Relaxed crystal structures

Ti4GeN3 (P63/mmc), relaxed in r2SCAN+rVV10:
{"group": "P6_3/mmc", "cell": {"a": 3.001, "c": 22.607}, "sites": [["Ti", "4e", 0, 0, 0.1583], ["Ti", "4f", "1/3", "2/3", 0.055], ["Ge", "2c", "1/3", "2/3", 0.25], ["N", "2a", 0, 0, 0], ["N", "4f", "1/3", "2/3", 0.6078]]}

La3In4Ge (I4/mcm), relaxed in r2SCAN+rVV10:
{"group": "I4/mcm", "cell": {"a": 8.634, "c": 12.104}, "sites": [["La", "4a", 0, 0, 0.25], ["La", "8h", 0.1653, 0.6653, 0], ["In", "16l", 0.1425, 0.6425, 0.3152], ["Ge", "4c", 0, 0, 0]]}

Nd4GeS3 (I4/mmm), relaxed in r2SCAN+rVV10:
{"group": "I4/mmm", "cell": {"a": 5.818, "c": 11.679}, "sites": [["Nd", "4c", 0, 0.5, 0], ["Nd", "4e", 0, 0, 0.2498], ["Ge", "2a", 0, 0, 0], ["S", "2b", 0, 0, 0.5], ["S", "4d", 0, 0.5, 0.25]]}

Dy4Ni3Ge (Pmm2), relaxed in r2SCAN+rVV10:
{"group": "Pmm2", "cell": {"a": 3.885, "b": 4.072, "c": 10.21}, "sites": [["Dy", "1a", 0, 0, 0], ["Dy", "1b", 0, 0.5, 0.2888], ["Dy", "1c", 0.5, 0, 0.502], ["Dy", "1d", 0.5, 0.5, 0.7752], ["Ni", "1a", 0, 0, 0.7096], ["Ni", "1b", 0, 0.5, 0.5743], ["Ni", "1c", 0.5, 0, 0.2177], ["Ge", "1d", 0.5, 0.5, 0.0705]]}

Ce3In4Ge (I4/mcm), relaxed in r2SCAN+rVV10:
{"group": "I4/mcm", "cell": {"a": 8.515, "c": 11.864}, "sites": [["Ce", "4a", 0, 0, 0.25], ["Ce", "8h", 0.1643, 0.6643, 0], ["In", "16l", 0.1431, 0.6431, 0.3175], ["Ge", "4c", 0, 0, 0]]}

Sr4Ga3Ge (Pmm2), relaxed in r2SCAN+rVV10:
{"group": "Pmm2", "cell": {"a": 4.341, "b": 4.719, "c": 11.763}, "sites": [["Sr", "1a", 0, 0, 0], ["Sr", "1b", 0, 0.5, 0.4976], ["Sr", "1c", 0.5, 0, 0.2777], ["Sr", "1d", 0.5, 0.5, 0.7842], ["Ga", "1a", 0, 0, 0.6982], ["Ga", "1b", 0, 0.5, 0.2031], ["Ga", "1c", 0.5, 0, 0.5828], ["Ge", "1d", 0.5, 0.5, 0.0719]]}

Th4GeAs3 (Pm-3m), relaxed in r2SCAN+rVV10:
{"group": "Pm-3m", "cell": {"a": 6.013}, "sites": [["Th", "1a", 0, 0, 0], ["Th", "3c", 0, 0.5, 0.5], ["Ge", "1b", 0.5, 0.5, 0.5], ["As", "3d", 0.5, 0, 0]]}

Co4Be3Ge (P4/mmm), relaxed in r2SCAN+rVV10:
{"group": "P4/mmm", "cell": {"a": 3.737, "c": 5.28}, "sites": [["Co", "4i", 0, 0.5, 0.2392], ["Be", "1a", 0, 0, 0], ["Be", "1b", 0, 0, 0.5], ["Be", "1c", 0.5, 0.5, 0], ["Ge", "1d", 0.5, 0.5, 0.5]]}

Ni4Be3Ge (P4/mmm), relaxed in r2SCAN+rVV10:
{"group": "P4/mmm", "cell": {"a": 3.591, "c": 5.917}, "sites": [["Ni", "4i", 0, 0.5, 0.2298], ["Be", "1a", 0, 0, 0], ["Be", "1b", 0, 0, 0.5], ["Be", "1c", 0.5, 0.5, 0], ["Ge", "1d", 0.5, 0.5, 0.5]]}

Ni4Be3Al (P4/mmm), relaxed in r2SCAN+rVV10:
{"group": "P4/mmm", "cell": {"a": 3.618, "c": 5.791}, "sites": [["Ni", "4i", 0, 0.5, 0.2306], ["Be", "1a", 0, 0, 0], ["Be", "1b", 0, 0, 0.5], ["Be", "1c", 0.5, 0.5, 0], ["Al", "1d", 0.5, 0.5, 0.5]]}

Y4GeS3 (I4/mmm), relaxed in r2SCAN+rVV10:
{"group": "I4/mmm", "cell": {"a": 5.606, "c": 11.232}, "sites": [["Y", "4c", 0, 0.5, 0], ["Y", "4e", 0, 0, 0.2492], ["Ge", "2a", 0, 0, 0], ["S", "2b", 0, 0, 0.5], ["S", "4d", 0, 0.5, 0.25]]}
